Relaxed structures from a DFT study of Te on Si's site at the Frank partial of interstitial type in Si (Fd-3m)

They can include metastable forms and reference structures, such as a clean host or a free molecule. Learned potentials proposed many of the starting structures, and made any amorphous part.

The defect in the dipole's cell (Si623Te, charge +1, net moment 1 μB), relaxed in r2SCAN:
624
Lattice="20.0514 -20.3168 -0.0005 20.2121 20.3168 -0.0013 0 0 15.3992" pbc="T T T"
Si 25.357 -12.399 0.021
Si 18.643 -9.765 0.017
Si 14.14 -9.128 0.001
Si 20.889 -9.026 0.039
Si 14.143 -6.746 0.041
Si 25.55 6.809 0.035
Si 18.798 9.022 0.038
Si 25.581 9.201 -0.001
Si 21.045 9.774 0.015
Si 14.336 12.397 0.022
Si 25.371 -10.057 0.06
Si 27.656 -9.532 0.105
Si 27.652 -7.152 0.122
Si 20.904 -6.681 0.08
Si 29.919 -6.581 0.135
Si 23.18 -6.013 0.102
Si 16.376 -5.887 0.067
Si 23.202 -3.65 0.141
Si 16.383 -3.51 0.118
Si 11.799 -2.805 0.12
Si 18.66 -2.737 0.13
Si 21.03 2.746 0.127
Te 28.029 2.835 0.054
Si 23.306 3.541 0.114
Si 16.451 3.605 0.14
Si 23.322 5.921 0.063
Si 16.495 5.98 0.1
Si 9.777 6.557 0.133
Si 18.773 6.671 0.078
Si 12.042 7.137 0.12
Si 12.04 9.517 0.104
Si 14.322 10.054 0.06
Si 29.94 -4.191 0.182
Si 25.483 -2.979 0.17
Si 18.706 -0.366 0.193
Si 20.981 0.375 0.194
Si 14.165 2.894 0.168
Si 9.757 4.162 0.177
Si 25.412 -0.587 0.297
Si 14.173 0.474 0.28
Si 11.912 -0.292 0.426
Si 27.692 -0.198 0.518
Si 8.296 -1.334 1.471
Si 31.351 1.356 1.468
Si 6.008 -1.133 1.595
Si 33.647 1.153 1.602
Si 19.741 -19.147 1.75
Si 35.833 -1.942 1.739
Si 33.721 -1.111 1.659
Si 5.949 1.128 1.653
Si 3.838 1.956 1.738
Si 37.806 1.98 1.733
Si 22.083 18.351 1.73
Si 19.935 19.159 1.749
Si 17.562 -15.995 1.834
Si 6.383 -4.758 1.839
Si 8.502 -3.628 1.839
Si 31.214 3.666 1.843
Si 33.33 4.8 1.837
Si 22.127 16.01 1.833
Si 24.117 -16.062 1.869
Si 19.757 -15.205 1.853
Si 26.442 -13.256 1.945
Si 13.091 -13.189 1.867
Si 19.753 -12.875 1.896
Si 15.274 -12.221 1.887
Si 21.988 -12.151 1.919
Si 15.277 -9.863 1.925
Si 10.816 -9.55 1.89
Si 17.504 -9.016 1.947
Si 10.856 -7.176 1.887
Si 33.329 -4.737 1.901
Si 35.621 -4.244 1.87
Si 6.362 4.737 1.898
Si 28.856 7.252 1.89
Si 22.194 9.037 1.943
Si 28.888 9.626 1.891
Si 24.42 9.899 1.922
Si 17.704 12.155 1.919
Si 24.43 12.256 1.884
Si 19.937 12.886 1.896
Si 26.612 13.234 1.863
Si 13.252 13.254 1.947
Si 19.933 15.217 1.853
Si 28.74 -10.449 2.033
Si 22.006 -9.818 1.962
Si 24.282 -9.198 1.988
Si 31.004 -7.51 2.046
Si 24.298 -6.839 2.026
Si 17.516 -6.654 1.989
Si 12.98 -6.019 1.97
Si 19.777 -5.887 2.009
Si 12.966 -3.586 2.035
Si 24.445 2.724 2.038
Si 19.882 3.531 2.049
Si 19.914 5.894 2.006
Si 26.727 6.094 1.959
Si 13.109 6.204 2.049
Si 22.175 6.674 1.986
Si 15.388 6.826 2.022
Si 8.694 7.49 2.043
Si 15.41 9.189 1.986
Si 17.684 9.82 1.96
Si 10.957 10.431 2.034
Si 26.58 -6.232 2.054
Si 26.608 -3.831 2.094
Si 19.805 -3.523 2.052
Si 22.092 -2.803 2.071
Si 15.227 -2.732 2.051
Si 22.105 -0.423 2.132
Si 17.568 0.422 2.126
Si 17.594 2.798 2.068
Si 10.792 3.156 2.136
Si 26.665 3.672 2.15
Si 13.071 3.799 2.084
Si 28.903 -3.253 2.173
Si 15.302 -0.338 2.178
Si 24.371 0.324 2.194
Si 10.876 0.72 2.425
Si 28.822 -0.86 2.52
Si 8.823 -0.065 3.333
Si 30.857 0.072 3.336
Si 5.031 -1.922 3.542
Si 34.639 1.943 3.544
Si 32.531 -1.592 3.583
Si 2.875 -1.157 3.646
Si 36.795 1.171 3.645
Si 7.149 1.597 3.573
Si 20.753 -18.343 3.679
Si 36.835 -1.142 3.663
Si 2.839 1.156 3.662
Si 18.922 18.356 3.678
Si 20.831 -16.002 3.774
Si 23.047 -15.266 3.797
Si 16.475 -15.223 3.766
Si 23.077 -12.954 3.841
Si 16.436 -12.902 3.808
Si 18.648 -12.098 3.826
Si 11.959 -10.217 3.814
Si 9.707 -6.527 3.802
Si 5.179 -4.21 3.754
Si 9.726 -4.139 3.788
Si 32.246 -3.882 3.823
Si 7.445 3.881 3.82
Si 29.973 4.187 3.78
Si 34.52 4.235 3.756
Si 29.997 6.577 3.8
Si 32.131 7.736 3.793
Si 25.582 9.196 3.848
Si 27.74 10.27 3.817
Si 21.049 12.114 3.824
Si 27.784 12.632 3.794
Si 23.26 12.926 3.805
Si 16.613 12.959 3.841
Si 23.223 15.247 3.764
Si 16.641 15.273 3.797
Si 18.856 16.013 3.773
Si 25.357 -12.401 3.871
Si 25.371 -10.059 3.911
Si 18.65 -9.758 3.868
Si 14.12 -9.156 3.852
Si 20.898 -9.014 3.89
Si 14.133 -6.765 3.892
Si 20.919 -6.663 3.931
Si 16.368 -5.897 3.918
Si 23.33 5.913 3.91
Si 16.495 5.98 3.95
Si 18.773 6.67 3.928
Si 25.562 6.802 3.892
Si 18.798 9.021 3.888
Si 21.045 9.774 3.866
Si 14.322 10.053 3.91
Si 14.336 12.397 3.873
Si 27.656 -9.535 3.957
Si 27.654 -7.156 3.976
Si 29.925 -6.6 3.998
Si 23.198 -5.982 3.953
Si 23.236 -3.606 3.994
Si 16.378 -3.517 3.969
Si 25.523 -2.907 4.024
Si 11.798 -2.805 3.97
Si 18.656 -2.741 3.981
Si 18.702 -0.369 4.045
Si 20.976 0.372 4.048
Si 21.033 2.745 3.976
Si 27.925 2.803 3.98
Si 14.165 2.894 4.018
Si 23.313 3.53 3.969
Si 16.451 3.604 3.99
Si 9.758 4.162 4.027
Si 9.778 6.557 3.983
Si 12.042 7.137 3.971
Si 12.04 9.517 3.956
Si 29.945 -4.219 4.058
Si 25.51 -0.485 4.141
Si 14.173 0.474 4.13
Si 11.912 -0.292 4.276
Si 27.773 0.264 4.298
Si 8.296 -1.333 5.321
Si 31.378 1.347 5.327
Si 6.008 -1.132 5.445
Si 33.733 -1.115 5.51
Si 5.948 1.128 5.503
Si 33.668 1.148 5.45
Si 19.738 -19.146 5.599
Si 35.842 -1.947 5.59
Si 3.838 1.955 5.588
Si 37.803 1.981 5.58
Si 22.081 18.353 5.58
Si 19.933 19.16 5.599
Si 24.118 -16.063 5.718
Si 17.564 -15.994 5.685
Si 19.758 -15.203 5.703
Si 13.084 -13.201 5.714
Si 19.756 -12.873 5.747
Si 15.267 -12.226 5.735
Si 10.81 -9.563 5.738
Si 10.855 -7.185 5.735
Si 6.382 -4.758 5.689
Si 35.624 -4.247 5.72
Si 8.501 -3.627 5.689
Si 31.193 3.649 5.68
Si 6.362 4.736 5.748
Si 33.309 4.789 5.683
Si 28.841 7.225 5.732
Si 28.888 9.604 5.736
Si 24.429 12.254 5.733
Si 19.937 12.885 5.745
Si 26.61 13.235 5.713
Si 19.933 15.217 5.702
Si 22.126 16.012 5.682
Si 26.442 -13.256 5.795
Si 21.99 -12.147 5.769
Si 15.274 -9.869 5.774
Si 22.01 -9.812 5.812
Si 24.286 -9.189 5.837
Si 17.503 -9.017 5.796
Si 17.517 -6.655 5.838
Si 12.977 -6.025 5.82
Si 33.331 -4.736 5.751
Si 26.725 6.051 5.812
Si 22.179 6.67 5.833
Si 22.195 9.033 5.792
Si 15.41 9.189 5.836
Si 17.684 9.819 5.81
Si 24.421 9.896 5.77
Si 17.704 12.155 5.768
Si 13.253 13.254 5.798
Si 28.742 -10.45 5.885
Si 31.006 -7.516 5.906
Si 24.306 -6.826 5.874
Si 26.587 -6.213 5.901
Si 19.779 -5.884 5.859
Si 26.622 -3.806 5.939
Si 12.965 -3.589 5.885
Si 19.809 -3.521 5.901
Si 22.097 -2.793 5.921
Si 15.225 -2.735 5.901
Si 24.471 2.741 5.897
Si 17.595 2.797 5.917
Si 19.884 3.53 5.898
Si 26.729 3.609 5.879
Si 13.071 3.798 5.933
Si 19.916 5.893 5.855
Si 13.109 6.203 5.898
Si 15.388 6.826 5.872
Si 8.695 7.489 5.893
Si 10.959 10.427 5.889
Si 28.901 -3.171 5.995
Si 22.119 -0.416 5.978
Si 15.3 -0.34 6.028
Si 24.386 0.345 6.033
Si 17.566 0.422 5.977
Si 10.792 3.155 5.986
Si 28.815 -0.729 6.299
Si 10.876 0.72 6.275
Si 8.823 -0.064 7.183
Si 30.862 0.076 7.194
Si 5.029 -1.92 7.392
Si 32.535 -1.588 7.431
Si 7.148 1.597 7.423
Si 34.645 1.94 7.398
Si 20.75 -18.343 7.529
Si 2.873 -1.156 7.496
Si 36.837 -1.142 7.515
Si 2.837 1.156 7.513
Si 36.8 1.171 7.496
Si 18.924 18.355 7.529
Si 20.834 -16.001 7.622
Si 23.05 -15.264 7.646
Si 16.468 -15.225 7.613
Si 9.706 -6.531 7.649
Si 5.177 -4.208 7.603
Si 9.725 -4.142 7.636
Si 29.967 4.175 7.624
Si 34.511 4.232 7.598
Si 29.993 6.567 7.644
Si 32.126 7.73 7.64
Si 27.783 12.625 7.64
Si 23.222 15.249 7.612
Si 16.643 15.271 7.648
Si 18.858 16.013 7.623
Si 23.08 -12.951 7.69
Si 16.433 -12.904 7.655
Si 25.359 -12.397 7.72
Si 18.646 -12.098 7.674
Si 11.957 -10.223 7.663
Si 18.65 -9.758 7.717
Si 14.118 -9.158 7.701
Si 20.898 -9.012 7.739
Si 14.133 -6.767 7.741
Si 32.247 -3.875 7.672
Si 7.445 3.88 7.67
Si 25.562 6.794 7.731
Si 18.797 9.021 7.737
Si 25.581 9.188 7.695
Si 21.045 9.772 7.713
Si 27.739 10.261 7.659
Si 21.049 12.114 7.673
Si 14.338 12.397 7.723
Si 23.258 12.928 7.651
Si 16.615 12.957 7.692
Si 25.374 -10.054 7.759
Si 27.659 -9.528 7.805
Si 27.655 -7.146 7.822
Si 20.921 -6.661 7.779
Si 29.919 -6.567 7.837
Si 23.2 -5.976 7.801
Si 16.368 -5.897 7.766
Si 23.241 -3.6 7.842
Si 16.38 -3.517 7.818
Si 11.797 -2.807 7.819
Si 18.658 -2.739 7.83
Si 21.036 2.748 7.826
Si 27.904 2.821 7.81
Si 23.314 3.531 7.813
Si 16.452 3.604 7.84
Si 23.33 5.913 7.762
Si 16.496 5.979 7.799
Si 9.778 6.556 7.833
Si 18.774 6.67 7.776
Si 12.043 7.133 7.821
Si 12.042 9.511 7.807
Si 14.323 10.053 7.76
Si 29.937 -4.167 7.886
Si 25.528 -2.894 7.871
Si 18.706 -0.367 7.893
Si 20.981 0.375 7.894
Si 14.165 2.894 7.868
Si 9.757 4.161 7.877
Si 25.517 -0.471 7.984
Si 14.172 0.474 7.98
Si 11.912 -0.293 8.126
Si 27.775 0.298 8.141
Si 8.296 -1.333 9.169
Si 31.381 1.354 9.18
Si 6.008 -1.132 9.295
Si 33.669 1.149 9.303
Si 35.839 -1.945 9.441
Si 33.729 -1.113 9.363
Si 5.948 1.128 9.353
Si 3.837 1.956 9.438
Si 37.803 1.98 9.433
Si 22.082 18.351 9.431
Si 19.739 -19.147 9.451
Si 17.566 -15.994 9.529
Si 6.382 -4.756 9.536
Si 8.501 -3.626 9.537
Si 31.195 3.656 9.522
Si 33.311 4.792 9.531
Si 22.127 16.01 9.533
Si 19.934 19.159 9.45
Si 24.118 -16.063 9.568
Si 19.76 -15.203 9.55
Si 26.442 -13.256 9.644
Si 13.086 -13.199 9.559
Si 19.757 -12.872 9.594
Si 15.269 -12.225 9.583
Si 21.991 -12.146 9.618
Si 15.275 -9.868 9.621
Si 10.811 -9.561 9.585
Si 17.503 -9.016 9.644
Si 10.855 -7.184 9.583
Si 33.331 -4.734 9.599
Si 35.624 -4.247 9.569
Si 6.362 4.737 9.598
Si 28.842 7.228 9.575
Si 22.193 9.035 9.641
Si 28.888 9.608 9.581
Si 24.416 9.905 9.61
Si 17.705 12.154 9.619
Si 24.427 12.26 9.578
Si 19.938 12.885 9.595
Si 26.61 13.237 9.558
Si 13.252 13.256 9.646
Si 19.934 15.216 9.553
Si 28.741 -10.448 9.732
Si 22.011 -9.811 9.66
Si 24.287 -9.187 9.686
Si 31.004 -7.509 9.74
Si 24.307 -6.824 9.722
Si 17.518 -6.655 9.687
Si 26.588 -6.21 9.749
Si 12.977 -6.024 9.668
Si 19.78 -5.883 9.707
Si 12.965 -3.589 9.733
Si 19.81 -3.52 9.75
Si 15.226 -2.734 9.749
Si 24.47 2.744 9.744
Si 19.883 3.53 9.746
Si 26.725 3.617 9.713
Si 19.915 5.894 9.705
Si 26.724 6.059 9.659
Si 13.11 6.202 9.749
Si 22.176 6.672 9.681
Si 15.389 6.826 9.721
Si 8.695 7.49 9.742
Si 15.411 9.189 9.686
Si 17.685 9.819 9.66
Si 10.957 10.431 9.731
Si 26.623 -3.802 9.785
Si 28.9 -3.159 9.846
Si 22.098 -2.792 9.769
Si 22.12 -0.415 9.826
Si 17.568 0.422 9.825
Si 17.595 2.798 9.767
Si 10.792 3.155 9.836
Si 13.071 3.798 9.784
Si 15.302 -0.339 9.877
Si 24.385 0.347 9.878
Si 28.809 -0.714 10.148
Si 10.875 0.72 10.125
Si 8.823 -0.065 11.033
Si 30.857 0.087 11.047
Si 5.031 -1.922 11.242
Si 32.525 -1.585 11.282
Si 2.875 -1.157 11.346
Si 36.796 1.171 11.349
Si 7.149 1.597 11.272
Si 34.641 1.943 11.253
Si 20.752 -18.343 11.38
Si 36.834 -1.143 11.366
Si 2.838 1.155 11.363
Si 34.528 4.237 11.437
Si 18.921 18.355 11.38
Si 20.831 -16.002 11.472
Si 23.048 -15.265 11.495
Si 16.481 -15.222 11.459
Si 23.078 -12.953 11.54
Si 16.438 -12.9 11.501
Si 18.65 -12.096 11.522
Si 11.959 -10.215 11.511
Si 14.12 -9.154 11.549
Si 9.707 -6.524 11.496
Si 5.179 -4.211 11.454
Si 9.726 -4.137 11.484
Si 32.247 -3.876 11.52
Si 7.445 3.881 11.519
Si 29.974 4.193 11.464
Si 29.998 6.583 11.487
Si 32.133 7.739 11.485
Si 25.576 9.213 11.537
Si 27.739 10.277 11.501
Si 21.05 12.115 11.523
Si 27.783 12.637 11.486
Si 23.261 12.925 11.503
Si 16.614 12.959 11.541
Si 23.223 15.246 11.463
Si 16.642 15.273 11.497
Si 18.857 16.013 11.473
Si 25.358 -12.399 11.569
Si 25.372 -10.057 11.608
Si 18.651 -9.756 11.565
Si 20.899 -9.012 11.587
Si 14.134 -6.764 11.589
Si 20.92 -6.662 11.628
Si 16.369 -5.896 11.615
Si 27.914 2.823 11.634
Si 23.327 5.919 11.612
Si 16.495 5.98 11.65
Si 18.773 6.671 11.626
Si 25.55 6.826 11.56
Si 18.798 9.022 11.588
Si 21.045 9.774 11.564
Si 14.322 10.054 11.609
Si 14.336 12.397 11.572
Si 27.657 -9.532 11.653
Si 27.653 -7.152 11.668
Si 29.92 -6.584 11.676
Si 23.2 -5.979 11.65
Si 29.941 -4.196 11.717
Si 23.239 -3.603 11.691
Si 16.379 -3.516 11.667
Si 25.526 -2.902 11.719
Si 11.799 -2.804 11.668
Si 18.657 -2.74 11.678
Si 18.706 -0.367 11.743
Si 20.982 0.374 11.743
Si 21.033 2.747 11.677
Si 14.165 2.894 11.717
Si 23.311 3.535 11.656
Si 16.452 3.605 11.689
Si 9.758 4.162 11.726
Si 9.778 6.557 11.682
Si 12.042 7.137 11.67
Si 12.04 9.518 11.654
Si 25.508 -0.479 11.829
Si 14.174 0.474 11.829
Si 11.912 -0.292 11.975
Si 27.759 0.285 12.003
Si 8.296 -1.334 13.02
Si 31.37 1.356 13.045
Si 6.009 -1.133 13.145
Si 33.72 -1.112 13.214
Si 5.949 1.128 13.203
Si 33.661 1.151 13.157
Si 19.739 -19.147 13.3
Si 35.832 -1.943 13.292
Si 3.839 1.956 13.287
Si 37.803 1.98 13.283
Si 31.235 3.675 13.339
Si 22.082 18.351 13.28
Si 19.935 19.159 13.299
Si 24.117 -16.063 13.418
Si 17.563 -15.995 13.382
Si 19.757 -15.204 13.402
Si 13.097 -13.182 13.403
Si 19.754 -12.874 13.445
Si 15.279 -12.218 13.43
Si 10.816 -9.547 13.433
Si 10.856 -7.173 13.431
Si 6.384 -4.758 13.388
Si 33.328 -4.735 13.449
Si 35.622 -4.245 13.419
Si 8.502 -3.627 13.388
Si 26.644 3.738 13.408
Si 6.362 4.737 13.447
Si 33.344 4.809 13.372
Si 28.853 7.266 13.412
Si 28.886 9.635 13.425
Si 24.43 12.256 13.433
Si 19.938 12.885 13.445
Si 26.613 13.234 13.411
Si 19.933 15.217 13.402
Si 22.127 16.01 13.383
Si 26.442 -13.256 13.494
Si 21.989 -12.149 13.468
Si 15.279 -9.861 13.47
Si 22.007 -9.815 13.51
Si 24.284 -9.195 13.535
Si 17.506 -9.014 13.493
Si 17.518 -6.653 13.536
Si 12.98 -6.018 13.517
Si 26.712 6.138 13.494
Si 22.174 6.675 13.531
Si 22.194 9.038 13.492
Si 15.41 9.189 13.536
Si 17.684 9.82 13.51
Si 24.42 9.9 13.467
Si 17.704 12.155 13.469
Si 13.251 13.255 13.496
Si 28.741 -10.448 13.582
Si 31.002 -7.507 13.591
Si 24.301 -6.834 13.571
Si 26.584 -6.223 13.597
Si 19.779 -5.885 13.556
Si 26.62 -3.819 13.63
Si 12.966 -3.585 13.583
Si 19.806 -3.521 13.598
Si 22.094 -2.8 13.618
Si 15.228 -2.732 13.599
Si 24.449 2.74 13.6
Si 17.594 2.798 13.617
Si 19.882 3.531 13.597
Si 13.071 3.799 13.633
Si 19.914 5.895 13.555
Si 13.109 6.204 13.598
Si 15.388 6.826 13.571
Si 8.694 7.491 13.592
Si 10.956 10.433 13.582
Si 28.913 -3.211 13.671
Si 22.115 -0.419 13.677
Si 15.302 -0.338 13.727
Si 24.386 0.329 13.729
Si 17.568 0.423 13.674
Si 10.792 3.156 13.686
Si 28.807 -0.798 13.981
Si 10.876 0.72 13.975
Si 8.823 -0.065 14.883
Si 30.827 0.071 14.896
Si 5.031 -1.922 15.092
Si 32.515 -1.586 15.133
Si 7.149 1.597 15.122
Si 34.639 1.94 15.103
Si 20.753 -18.343 15.229
Si 2.876 -1.157 15.195
Si 36.836 -1.142 15.213
Si 2.839 1.155 15.212
Si 36.797 1.171 15.199
Si 18.923 18.355 15.229
Si 20.831 -16.002 15.323
Si 23.048 -15.265 15.345
Si 16.472 -15.226 15.313
Si 9.708 -6.527 15.35
Si 5.179 -4.21 15.304
Si 9.726 -4.139 15.336
Si 34.518 4.232 15.298
Si 30.21 4.433 15.303
Si 30.053 6.744 15.339
Si 32.189 7.812 15.337
Si 27.785 12.631 15.341
Si 23.223 15.247 15.313
Si 16.64 15.274 15.347
Si 18.856 16.013 15.323
Si 23.078 -12.953 15.39
Si 16.431 -12.905 15.355
Si 18.643 -12.103 15.374
Si 11.984 -10.163 15.362
Si 32.246 -3.878 15.372
Si 7.445 3.881 15.369
Si 27.742 10.268 15.361
Si 21.05 12.115 15.373
Si 23.261 12.926 15.354
Si 16.613 12.959 15.391
